Relaxed structures from a DFT study of interstitial O in amorphous InGaZnO4 (cooled at 270 K/ps)

They can include metastable forms and reference structures, such as a clean host or a free molecule. Learned potentials proposed many of the starting structures, and made any amorphous part.

A periodic cell (Ga24In24O97Zn24), relaxed in r2SCAN:
169
Lattice="12.8965 0 0 0 12.8965 0 0 0 12.8965" pbc="T T T"
O 0.66 0.549 0.059
O 0.596 4.658 0.13
O 12.255 7.094 0.06
Zn 10.419 7.689 0.139
In 6.287 8.158 0.054
In 0.44 8.868 0.146
In 8.68 0.329 0.161
In 0.021 2.546 0.224
O 6.233 2.413 0.383
Zn 5.466 4.373 0.42
Ga 3.138 7.405 0.527
In 3.425 11.034 0.512
O 6.838 5.835 0.671
O 10.488 9.525 0.758
Zn 8.608 9.977 0.81
O 5.2 10.089 0.839
Ga 0.212 11.885 0.793
O 9.873 6 1.249
In 11.881 5.377 1.267
O 4.747 7.488 1.333
O 8.977 1.931 1.424
Zn 3.365 1.905 1.477
O 4.369 12.886 1.513
O 1.734 11.234 1.593
O 11.575 3.336 1.661
O 4.083 3.971 1.659
In 2.136 4.719 1.662
O 1.829 6.807 1.724
O 7.372 8.817 1.695
In 6.292 11.691 1.663
O 8.502 11.728 1.703
O 1.492 2.632 1.781
O 11.824 11.726 2.051
In 7.107 2.335 2.244
O 12.835 9.096 2.353
Zn 6.473 5.939 2.535
Ga 11.099 9.924 2.547
Ga 10.297 2.501 2.579
Zn 4.869 9.027 2.627
O 6.81 0.441 3.03
O 12.039 6.121 3.207
Zn 0.634 7.415 3.17
Zn 1.418 10.227 3.176
Zn 10.06 6.712 3.283
O 6.636 3.91 3.411
O 3.073 9.206 3.377
O 3.478 1.967 3.532
O 8.085 6.478 3.525
Zn 7.925 8.469 3.466
O 9.986 8.662 3.477
O 5.334 11.079 3.538
O 10.55 0.932 3.595
O 4.994 5.934 3.746
In 4.657 0.193 3.807
O 2.142 4.476 3.796
In 8.72 12.429 3.76
Ga 11.882 12.531 3.787
O 0.762 0.195 3.924
In 1.292 2.333 3.874
O 9.498 3.436 3.948
In 4.496 3.879 3.857
O 10.598 11.144 4.062
O 5.971 8.563 4.41
O 7.973 10.483 4.39
O 12.294 2.988 4.691
Zn 11.843 4.89 4.725
In 8.163 4.848 4.858
O 1.295 7.686 5.047
Ga 6.233 10.34 4.985
Ga 2.979 8.7 5.089
O 0.888 10.469 5.098
O 5.458 1.656 5.208
Ga 5.537 6.906 5.193
O 10.201 5.83 5.322
O 8.524 0.842 5.44
O 3.296 12.603 5.384
In 10.2 2.139 5.509
In 9.683 9.829 5.476
Ga 1.417 12.277 5.508
In 2.346 5.532 5.567
O 3.798 7.148 5.805
O 12.076 12.494 5.882
Zn 3.651 1.936 5.955
O 1.593 2.111 6.04
O 3.913 4.027 5.967
O 11.44 8.725 6.038
Ga 7.031 1.724 6.124
O 6.875 6.112 6.139
Ga 0.352 8.966 6.105
O 0.305 5.005 6.255
O 7.762 3.423 6.418
Ga 10.475 7.194 6.52
O 8.892 8.136 6.542
O 11.687 0.887 6.577
Ga 12.891 3.09 6.572
O 3.277 9.631 6.628
O 5.986 11.155 6.556
Zn 4.037 11.443 6.846
O 11.007 3.38 6.995
O 9.255 11.221 6.988
O 1.591 12.342 7.348
Zn 6.835 4.659 7.626
Ga 7.61 7.37 7.645
Zn 3.837 7.999 7.638
Zn 7.449 11.841 7.639
O 2.51 5.582 7.691
In 10.962 11.988 7.698
O 6.734 0.926 7.755
O 5.832 7.982 7.796
O 0.652 8.267 7.822
Ga 3.77 4.155 7.913
Zn 1.885 1.281 7.956
O 3.764 2.145 8.004
In 0.524 6.175 8.023
O 11.247 6.607 8.128
O 8.386 5.715 8.283
O 0.536 2.759 8.44
In 10.166 4.719 8.351
O 5.276 4.904 8.619
O 12.325 10.702 8.621
O 4.236 12.388 8.627
Ga 5.205 1.075 8.736
Ga 1.076 11.475 8.879
O 10.614 0.432 9.225
O 7.769 8.445 9.255
In 12.129 8.713 9.367
O 3.788 7.772 9.533
O 7.83 11.883 9.541
Ga 5.838 8.483 9.607
O 0.909 0.233 9.748
O 2.339 10.412 9.652
O 3.072 4.085 9.814
In 12.088 1.737 9.939
O 10.667 3.441 9.853
Ga 1.276 3.826 9.854
O 0.346 5.37 9.93
Ga 3.957 11.222 9.997
Ga 9.119 0.041 10.205
O 5.401 10.165 10.277
In 4.429 5.909 10.447
O 5.51 1.641 10.459
Zn 2.415 8.631 10.55
O 10.507 9.165 10.559
Ga 8.781 8.491 10.72
O 0.584 8.136 10.847
Zn 4.128 2.975 10.965
O 0.886 2.548 11.101
O 5.878 7.361 11.104
Zn 6.937 11.113 11.076
O 8.516 1.558 11.16
In 2.032 0.686 11.442
Zn 6.915 2.886 11.412
Ga 9.814 2.935 11.397
O 5.44 4.331 11.421
O 3.572 12.107 11.595
Zn 0.813 6.199 11.653
O 9.716 12.046 11.741
O 9.073 7.042 11.813
O 7.799 9.552 11.935
Zn 10.895 10.589 11.882
O 11.222 1.933 11.969
O 8.536 4.073 11.961
O 2.866 6.272 11.978
O 12.763 10.711 12.297
Zn 5.188 0.795 12.435
O 3.455 1.865 12.392
O 6.72 12.444 12.556
O 2.546 9.053 12.683
Ga 8.518 5.635 12.879

A periodic cell (Ga24In24O97Zn24), relaxed in HSE06:
169
Lattice="12.8965 0 0 0 12.8965 0 0 0 12.8965" pbc="T T T"
O 0.644 0.552 0.061
O 12.271 7.093 0.066
Zn 10.431 7.683 0.144
In 6.286 8.161 0.053
In 0.441 8.867 0.142
In 8.654 0.328 0.167
In 0.02 2.548 0.227
O 0.595 4.65 0.153
O 6.232 2.425 0.383
Zn 5.46 4.376 0.418
Ga 3.131 7.401 0.52
In 3.432 11.038 0.514
O 6.847 5.82 0.668
O 10.474 9.523 0.772
Zn 8.591 9.973 0.829
Ga 0.226 11.887 0.812
O 5.202 10.109 0.861
O 9.88 5.994 1.233
In 11.872 5.366 1.258
O 4.743 7.502 1.304
O 8.959 1.919 1.428
O 4.366 0.006 1.528
Zn 3.36 1.907 1.485
O 11.553 3.328 1.641
O 1.758 11.258 1.602
O 4.062 3.975 1.651
In 2.119 4.705 1.684
O 1.848 6.784 1.725
O 7.372 8.779 1.689
In 6.271 11.723 1.673
O 8.47 11.73 1.705
O 1.482 2.624 1.804
O 11.857 11.708 2.08
In 7.096 2.334 2.241
O 12.844 9.087 2.343
Zn 6.503 5.931 2.533
Ga 10.286 2.493 2.57
Zn 4.873 9.017 2.625
Ga 11.106 9.915 2.551
O 6.813 0.456 3.029
O 12.047 6.101 3.189
Zn 0.637 7.399 3.158
Zn 1.431 10.209 3.161
Zn 10.067 6.705 3.289
O 6.617 3.894 3.408
O 3.084 9.199 3.391
O 8.095 6.458 3.532
Zn 7.933 8.458 3.466
O 9.989 8.656 3.476
O 10.547 0.923 3.58
O 3.492 1.983 3.559
O 5.35 11.103 3.551
O 5.008 5.947 3.726
In 4.657 0.198 3.826
In 4.477 3.915 3.836
O 2.157 4.481 3.808
In 8.713 12.425 3.756
Ga 11.874 12.523 3.806
In 1.3 2.322 3.891
O 9.495 3.42 3.947
O 0.75 0.198 3.966
O 10.582 11.137 4.05
O 5.978 8.567 4.406
O 7.985 10.485 4.397
O 12.305 2.98 4.685
Zn 11.836 4.882 4.72
In 8.159 4.833 4.856
O 1.296 7.678 5.048
Ga 6.246 10.341 4.979
Ga 2.972 8.69 5.098
O 0.895 10.443 5.098
O 5.463 1.597 5.242
Ga 5.538 6.907 5.179
O 10.193 5.828 5.299
O 8.533 0.84 5.431
O 3.295 12.565 5.375
In 10.213 2.121 5.488
In 9.688 9.832 5.479
Ga 1.436 12.236 5.502
In 2.345 5.524 5.58
O 3.801 7.14 5.802
Zn 3.673 1.985 5.948
O 12.022 12.479 5.881
O 1.608 2.167 6.045
O 3.939 4.052 5.962
O 11.431 8.71 6.016
Ga 7.042 1.709 6.133
O 6.875 6.12 6.123
Ga 0.336 8.945 6.095
O 0.298 5.014 6.246
O 7.731 3.425 6.405
O 11.663 0.851 6.549
Ga 10.468 7.182 6.506
O 8.898 8.138 6.542
Ga 12.887 3.111 6.564
O 3.283 9.626 6.626
O 6.007 11.125 6.564
Zn 4.069 11.435 6.839
O 10.997 3.374 6.963
O 9.275 11.204 7.003
O 1.55 12.369 7.334
Zn 6.813 4.68 7.609
Ga 7.623 7.372 7.649
Zn 3.873 8.014 7.632
O 2.473 5.555 7.686
Zn 7.462 11.829 7.655
In 10.959 11.988 7.716
O 6.741 0.92 7.766
O 5.854 7.984 7.812
O 0.598 8.253 7.822
Zn 1.88 1.303 7.932
Ga 3.761 4.162 7.919
O 3.771 2.155 7.999
In 0.493 6.167 8.021
O 11.231 6.546 8.086
In 10.148 4.697 8.318
O 8.382 5.708 8.265
O 0.517 2.767 8.439
O 5.258 4.919 8.62
O 12.337 10.73 8.637
O 4.24 12.39 8.628
Ga 5.205 1.078 8.731
Ga 1.09 11.504 8.877
O 10.638 0.421 9.246
O 7.781 8.435 9.267
In 12.161 8.769 9.398
O 3.797 7.773 9.528
Ga 5.853 8.49 9.616
O 2.34 10.421 9.643
O 7.862 11.882 9.557
O 0.934 0.251 9.752
O 10.64 3.425 9.814
Ga 1.273 3.828 9.849
O 3.063 4.083 9.811
In 12.092 1.751 9.94
O 0.352 5.373 9.927
Ga 3.954 11.229 9.999
Ga 9.139 0.046 10.225
O 5.401 10.175 10.27
In 4.431 5.92 10.442
O 5.506 1.653 10.451
Zn 2.428 8.633 10.553
O 10.519 9.174 10.562
Ga 8.794 8.498 10.727
O 0.59 8.155 10.855
Zn 4.124 2.982 10.966
O 0.885 2.554 11.102
O 5.869 7.375 11.111
Zn 6.943 11.115 11.078
O 8.521 1.558 11.167
Zn 6.913 2.902 11.41
Ga 9.81 2.94 11.372
O 5.423 4.346 11.42
In 2.02 0.689 11.457
O 3.546 12.097 11.601
Zn 0.813 6.196 11.653
O 9.082 7.05 11.813
O 9.725 12.07 11.77
O 11.236 1.974 11.946
O 8.543 4.083 11.941
O 7.802 9.552 11.939
Zn 10.885 10.594 11.912
O 2.861 6.303 11.95
O 12.755 10.708 12.331
Zn 5.188 0.814 12.429
O 3.447 1.859 12.386
O 6.709 12.451 12.562
O 2.537 9.057 12.704
Ga 8.521 5.639 12.865

A periodic cell (Ga24In24O97Zn24, charge -1, net moment 1 μB), relaxed in r2SCAN:
169
Lattice="12.8965 0 0 0 12.8965 0 0 0 12.8965" pbc="T T T"
In 8.24 0.681 0.029
O 12.054 7.01 0
O 6.442 2.059 0.121
O 0.575 4.592 0.143
In 12.84 2.539 0.167
Zn 9.245 10.723 0.226
Ga 2.872 7.378 0.335
O 10.784 9.586 0.467
In 3.353 10.899 0.492
Zn 5.088 5.223 0.581
Zn 10.093 7.723 0.653
O 4.622 7.139 0.813
O 5.179 9.999 0.825
Ga 0.196 11.895 0.81
O 7.003 5.005 1.076
O 9.79 5.74 1.11
In 11.776 5.282 1.213
O 8.873 2.228 1.314
In 6.177 11.729 1.543
O 8.365 11.888 1.536
O 4.285 12.793 1.545
Zn 3.361 1.761 1.556
O 11.631 3.225 1.747
O 4.104 3.95 1.692
In 2.056 4.559 1.724
O 1.866 6.641 1.706
O 1.748 11.369 1.659
O 1.486 2.483 1.828
O 6.852 8.086 1.938
In 6.936 2.813 1.966
O 11.76 11.73 2.012
O 0.022 8.963 2.181
Ga 11.24 9.871 2.373
Ga 10.207 2.462 2.52
Zn 6.952 6.18 2.611
Zn 4.888 8.214 2.594
O 9.883 8.556 2.609
O 6.704 0.789 2.774
Zn 1.549 9.982 2.945
Zn 0.627 7.274 3.083
O 12.013 5.941 3.21
O 3.283 9.07 3.307
O 10.351 0.757 3.387
Zn 8.053 8.591 3.38
O 5.172 6.244 3.545
O 3.509 1.972 3.641
Zn 10.396 6.979 3.603
O 5.744 11.331 3.623
In 8.38 12.632 3.591
O 6.59 3.827 3.705
In 4.469 4.154 3.833
O 2.201 4.471 3.842
O 8.511 6.499 3.762
In 4.777 0.274 3.867
In 1.301 2.119 3.91
Ga 11.745 12.365 3.863
O 9.712 3.422 4.045
O 0.634 0.016 4.121
O 11.122 10.617 4.116
O 8.284 10.542 4.379
O 6.27 8.604 4.578
O 12.341 2.799 4.7
Zn 11.608 4.643 4.651
In 8.181 4.746 4.88
O 1.302 7.56 4.927
O 1.174 10.135 4.974
Ga 6.49 10.366 4.999
Ga 2.854 8.788 5.074
Ga 5.571 7.002 5.22
O 11.334 7.943 5.222
O 8.4 0.875 5.391
In 10.323 1.783 5.407
O 3.308 12.476 5.429
O 5.46 1.511 5.459
Ga 1.541 11.945 5.45
In 2.225 5.623 5.582
In 9.908 9.944 5.676
O 11.28 12.834 5.749
O 3.8 7.19 5.776
Zn 3.679 2.127 5.891
O 3.962 4.163 5.946
O 10.11 5.354 5.929
Ga 0.035 8.809 5.933
O 6.806 5.962 6.01
O 1.635 2.099 6.088
O 0.136 4.971 6.226
Ga 7.057 1.797 6.253
Ga 0.028 3.103 6.548
O 3.498 9.706 6.54
Ga 10.41 7.064 6.579
O 8.972 8.24 6.616
O 6.234 11.185 6.578
O 7.878 3.46 6.666
Zn 4.31 11.453 6.809
O 11.633 9.878 6.959
O 11.081 2.798 7.05
O 9.378 11.562 7.051
O 0.885 12.15 7.199
Zn 6.705 4.917 7.639
Zn 3.909 8.111 7.562
O 0.698 8.184 7.6
In 11.487 11.935 7.61
O 2.347 5.456 7.688
Zn 7.543 12.049 7.676
In 9.689 4.283 7.771
Ga 7.752 7.527 7.817
O 5.938 7.945 7.802
O 6.791 1.023 7.915
Zn 1.894 1.249 7.897
Ga 3.716 4.177 7.916
O 3.755 2.211 7.952
In 0.355 6.147 8.029
O 11.235 6.889 8.2
O 8.342 5.821 8.29
O 0.538 2.784 8.405
O 4.331 12.403 8.591
Ga 5.154 1.183 8.737
O 5.193 4.915 8.702
Ga 1.193 11.419 8.921
In 11.98 8.784 9.018
O 10.837 0.404 9.163
O 12.361 10.925 9.341
O 3.799 7.812 9.432
O 7.781 8.518 9.426
O 1.54 0.228 9.517
O 10.327 3.529 9.54
O 2.473 10.296 9.513
O 8.081 11.829 9.499
Ga 5.814 8.467 9.611
In 11.888 2.104 9.744
Ga 1.274 3.819 9.848
O 3.042 4.097 9.85
O 0.192 5.254 9.905
Ga 3.979 11.237 9.971
Ga 9.325 0.055 10.177
O 5.442 10.185 10.213
O 5.357 1.826 10.447
In 4.296 5.974 10.41
Zn 2.264 8.505 10.421
O 10.488 9.245 10.461
O 0.386 8.166 10.649
Ga 8.847 8.577 10.883
Zn 6.991 11.128 10.909
O 8.527 1.547 10.977
O 0.817 2.474 11.015
O 5.81 7.386 11.118
Zn 11.312 10.946 11.145
Zn 3.947 3.076 11.183
Ga 9.585 3.088 11.153
Zn 6.616 3.171 11.404
In 1.969 0.651 11.458
O 8.268 4.247 11.555
Zn 0.509 6.213 11.564
O 3.55 12.056 11.598
O 5.144 4.521 11.686
O 2.554 6.457 11.657
O 11.134 2.379 11.78
O 9.835 12.141 11.802
O 7.877 9.76 12.033
O 8.585 7.283 12.236
O 0.053 10.88 12.174
Zn 5.08 0.728 12.253
O 6.567 12.346 12.368
O 3.376 1.808 12.47
In 0.05 8.891 12.741
O 2.32 9.066 12.69
Ga 8.395 5.524 12.847
In 6.339 8.394 12.846
O 0.497 0.564 12.878

A periodic cell (Ga24In24O97Zn24, charge -1, net moment 1 μB), relaxed in HSE06:
169
Lattice="12.8965 0 0 0 12.8965 0 0 0 12.8965" pbc="T T T"
In 8.228 0.686 0.03
O 12.082 7.012 0.009
O 6.445 2.076 0.125
In 12.832 2.537 0.159
O 0.573 4.575 0.16
Zn 9.247 10.736 0.235
Ga 2.852 7.368 0.325
O 10.782 9.585 0.485
In 3.351 10.899 0.482
Zn 5.089 5.222 0.584
Zn 10.113 7.718 0.647
O 4.6 7.142 0.8
O 5.178 10.033 0.806
Ga 0.199 11.898 0.82
O 7.011 5.011 1.051
O 9.809 5.737 1.091
In 11.782 5.274 1.21
O 8.867 2.207 1.327
In 6.165 11.75 1.55
O 8.348 11.904 1.537
Zn 3.35 1.763 1.559
O 1.757 11.358 1.644
O 4.284 12.807 1.575
O 11.609 3.216 1.718
O 4.088 3.959 1.696
In 2.047 4.549 1.741
O 1.863 6.623 1.697
O 1.479 2.485 1.852
O 6.83 8.078 1.927
In 6.946 2.805 1.967
O 11.778 11.725 2.031
O 0.03 8.959 2.185
Ga 11.252 9.867 2.377
Ga 10.209 2.448 2.523
Zn 6.957 6.167 2.597
Zn 4.851 8.153 2.589
O 9.883 8.559 2.626
O 6.71 0.804 2.786
Zn 1.556 9.983 2.946
Zn 0.633 7.263 3.081
O 12.008 5.932 3.202
O 3.282 9.061 3.322
O 10.348 0.745 3.388
Zn 8.043 8.567 3.365
O 5.172 6.258 3.531
Zn 10.394 6.973 3.601
O 5.772 11.354 3.629
In 8.376 12.643 3.59
O 3.504 1.976 3.663
O 6.58 3.85 3.669
O 8.514 6.471 3.749
In 4.465 4.173 3.826
O 2.235 4.512 3.844
In 4.78 0.282 3.873
In 1.302 2.08 3.918
Ga 11.75 12.36 3.89
O 9.703 3.394 4.05
O 0.649 -0.001 4.118
O 11.143 10.605 4.12
O 8.31 10.575 4.4
O 6.322 8.606 4.596
O 12.358 2.798 4.684
Zn 11.619 4.637 4.658
In 8.179 4.731 4.869
O 1.305 7.556 4.935
O 1.174 10.129 4.982
Ga 6.516 10.376 4.993
Ga 2.849 8.782 5.084
Ga 5.587 7.011 5.202
O 11.331 7.942 5.237
O 8.411 0.847 5.414
In 10.33 1.763 5.402
Ga 1.55 11.938 5.45
O 3.314 12.46 5.42
O 5.474 1.512 5.454
In 2.235 5.631 5.584
In 9.932 9.914 5.65
O 11.278 12.832 5.747
O 3.82 7.192 5.767
Zn 3.691 2.151 5.882
O 3.966 4.173 5.945
O 10.108 5.354 5.923
Ga 0.034 8.81 5.937
O 6.783 5.923 5.966
O 1.631 2.099 6.088
O 0.143 4.965 6.23
Ga 7.067 1.787 6.255
Ga 0.027 3.099 6.536
Ga 10.408 7.054 6.59
O 8.986 8.247 6.631
O 3.478 9.691 6.553
O 6.214 11.159 6.577
O 7.878 3.456 6.651
Zn 4.299 11.439 6.806
O 11.076 2.808 7.016
O 11.624 9.892 6.954
O 9.351 11.508 7.096
O 0.902 12.145 7.202
Zn 6.689 4.956 7.627
Zn 3.944 8.104 7.557
O 0.675 8.179 7.601
In 11.526 11.946 7.583
In 9.663 4.26 7.739
O 2.341 5.464 7.675
Zn 7.442 12.047 7.73
O 5.965 7.929 7.828
O 6.773 1.048 7.921
Zn 1.893 1.255 7.899
O 3.751 2.22 7.946
Ga 3.708 4.187 7.915
Ga 7.782 7.554 7.853
In 0.35 6.145 8.017
O 11.243 6.901 8.201
O 8.351 5.829 8.257
O 0.515 2.772 8.404
O 4.351 12.403 8.602
Ga 5.139 1.198 8.742
O 5.182 4.923 8.704
Ga 1.203 11.42 8.926
In 11.982 8.784 9.021
O 10.842 0.39 9.153
O 12.37 10.925 9.322
O 3.814 7.812 9.434
O 1.572 0.22 9.523
O 10.292 3.497 9.501
O 7.787 8.528 9.451
O 2.48 10.303 9.524
O 8.071 11.83 9.52
Ga 5.817 8.472 9.628
In 11.868 2.104 9.731
Ga 1.259 3.808 9.841
O 3.022 4.099 9.839
O 0.195 5.253 9.887
Ga 3.982 11.246 9.98
Ga 9.33 0.041 10.178
O 5.441 10.19 10.219
O 5.349 1.843 10.446
In 4.296 5.984 10.407
Zn 2.266 8.507 10.419
O 10.491 9.25 10.453
O 0.381 8.181 10.65
Ga 8.856 8.587 10.901
Zn 6.991 11.128 10.937
O 8.547 1.531 10.991
O 0.806 2.463 11.004
Ga 9.578 3.084 11.129
O 5.809 7.4 11.135
Zn 11.321 10.943 11.137
Zn 3.935 3.086 11.175
Zn 6.604 3.203 11.42
In 1.962 0.654 11.462
O 8.277 4.248 11.55
Zn 0.499 6.224 11.543
O 2.547 6.473 11.636
O 3.537 12.056 11.605
O 11.144 2.415 11.749
O 5.123 4.535 11.681
O 9.845 12.133 11.799
O 7.875 9.75 12.056
Zn 5.082 0.751 12.245
O 8.627 7.275 12.219
O 0.042 10.878 12.193
O 6.559 12.363 12.386
O 3.366 1.808 12.462
In 0.056 8.896 12.747
O 2.312 9.062 12.702
Ga 8.409 5.53 12.835
O 0.504 0.57 12.888
In 6.312 8.418 12.854

A periodic cell (Ga24In24O97Zn24, charge -2), relaxed in r2SCAN:
169
Lattice="12.8965 0 0 0 12.8965 0 0 0 12.8965" pbc="T T T"
O 0.5 0.571 0
In 8.242 0.674 0.042
O 6.438 2.064 0.139
O 0.574 4.602 0.143
In 12.842 2.547 0.167
Zn 9.255 10.729 0.213
Ga 2.866 7.383 0.327
O 10.786 9.592 0.485
In 3.364 10.894 0.477
Zn 5.094 5.217 0.571
Zn 10.086 7.736 0.667
O 4.616 7.136 0.808
O 5.183 9.99 0.823
Ga 0.193 11.895 0.814
O 7.005 5.01 1.073
O 9.792 5.751 1.107
In 11.777 5.292 1.211
O 8.877 2.221 1.328
O 8.381 11.879 1.542
O 4.293 12.805 1.522
Zn 3.362 1.771 1.554
O 1.754 11.35 1.63
In 6.182 11.716 1.568
O 11.625 3.235 1.738
O 4.103 3.956 1.686
In 2.059 4.571 1.725
O 1.861 6.651 1.701
O 1.489 2.499 1.827
O 6.854 8.075 1.939
In 6.945 2.799 1.981
O 11.787 11.726 2.044
O 0.013 8.971 2.193
Ga 11.233 9.887 2.404
Ga 10.219 2.459 2.53
Zn 6.955 6.169 2.62
Zn 4.889 8.206 2.598
O 9.883 8.558 2.616
O 6.725 0.761 2.789
Zn 1.549 9.993 2.943
Zn 0.626 7.284 3.083
O 12.017 5.944 3.204
O 3.278 9.057 3.298
O 10.38 0.757 3.383
Zn 8.05 8.599 3.382
O 5.168 6.237 3.545
O 3.529 1.981 3.626
Zn 10.399 6.987 3.616
O 5.673 11.299 3.612
In 8.431 12.617 3.596
O 6.599 3.839 3.696
In 4.471 4.144 3.834
O 2.218 4.485 3.84
O 8.514 6.493 3.764
In 4.792 0.28 3.872
In 1.316 2.111 3.908
Ga 11.792 12.38 3.913
O 0.72 -0.001 4.048
O 9.727 3.423 4.051
O 11.071 10.653 4.141
O 8.246 10.529 4.346
O 6.252 8.595 4.575
O 12.364 2.822 4.688
Zn 11.614 4.65 4.652
In 8.194 4.739 4.887
O 1.308 7.562 4.924
O 1.187 10.145 4.964
Ga 6.461 10.366 4.989
Ga 2.856 8.788 5.069
Ga 5.57 6.991 5.221
O 11.355 7.92 5.211
O 8.432 0.884 5.376
O 5.487 1.543 5.437
In 10.362 1.772 5.412
Ga 1.567 11.961 5.437
O 3.338 12.499 5.426
In 2.229 5.62 5.588
O 11.478 0.046 5.748
In 9.856 9.974 5.727
O 3.8 7.184 5.779
Zn 3.698 2.112 5.905
O 3.967 4.157 5.95
O 10.116 5.352 5.933
Ga 0.043 8.81 5.928
O 6.8 5.945 6.008
O 1.654 2.117 6.076
O 0.144 4.977 6.23
Ga 7.082 1.772 6.261
Ga 0.04 3.103 6.543
O 3.5 9.702 6.534
Ga 10.424 7.066 6.569
O 8.961 8.201 6.595
O 6.216 11.188 6.564
O 7.889 3.454 6.671
Zn 4.308 11.456 6.811
O 11.676 9.866 6.938
O 11.092 2.82 7.05
O 9.366 11.41 7.126
O 0.982 12.191 7.191
Zn 6.705 4.898 7.638
Zn 3.906 8.111 7.56
O 0.718 8.175 7.597
In 11.342 11.944 7.563
O 2.349 5.442 7.694
Zn 7.604 11.964 7.67
In 9.692 4.282 7.775
Ga 7.756 7.519 7.823
O 5.938 7.933 7.81
O 6.798 1.006 7.908
Zn 1.884 1.199 7.87
Ga 3.715 4.156 7.916
O 3.759 2.191 7.958
In 0.358 6.153 8.032
O 11.236 6.901 8.198
O 8.334 5.809 8.301
O 0.54 2.769 8.402
O 4.308 12.4 8.596
Ga 5.175 1.161 8.74
O 5.19 4.906 8.7
Ga 1.154 11.437 8.899
In 11.973 8.813 8.989
O 10.777 0.42 9.169
O 12.316 10.962 9.3
O 3.788 7.807 9.43
O 7.777 8.513 9.431
O 1.483 0.237 9.538
O 10.338 3.533 9.547
O 2.432 10.307 9.509
Ga 5.809 8.462 9.614
O 7.956 11.896 9.569
In 11.887 2.082 9.739
Ga 1.272 3.808 9.837
O 3.04 4.087 9.851
O 0.199 5.252 9.903
Ga 3.95 11.229 9.964
Ga 9.259 0.066 10.175
O 5.399 10.162 10.241
In 4.291 5.965 10.405
Zn 2.249 8.514 10.407
O 5.365 1.807 10.454
O 10.492 9.258 10.468
O 0.371 8.178 10.635
Ga 8.847 8.597 10.884
O 8.506 1.577 11.004
O 0.81 2.48 11.02
Zn 6.932 11.13 10.952
O 5.806 7.375 11.117
Zn 11.303 10.994 11.101
Zn 3.963 3.063 11.169
Ga 9.595 3.095 11.16
Zn 6.635 3.149 11.405
In 1.961 0.651 11.462
O 8.276 4.258 11.556
Zn 0.506 6.22 11.557
O 3.54 12.056 11.592
O 5.155 4.511 11.675
O 2.55 6.451 11.655
O 11.137 2.372 11.784
O 9.823 12.161 11.803
O 7.868 9.762 12.042
O 8.585 7.294 12.236
O 0.029 10.901 12.162
Zn 5.069 0.726 12.294
O 6.553 12.348 12.418
O 3.367 1.815 12.467
In 0.025 8.91 12.725
O 2.311 9.066 12.67
Ga 8.394 5.533 12.846
In 6.34 8.382 12.847
O 12.055 7.019 12.889
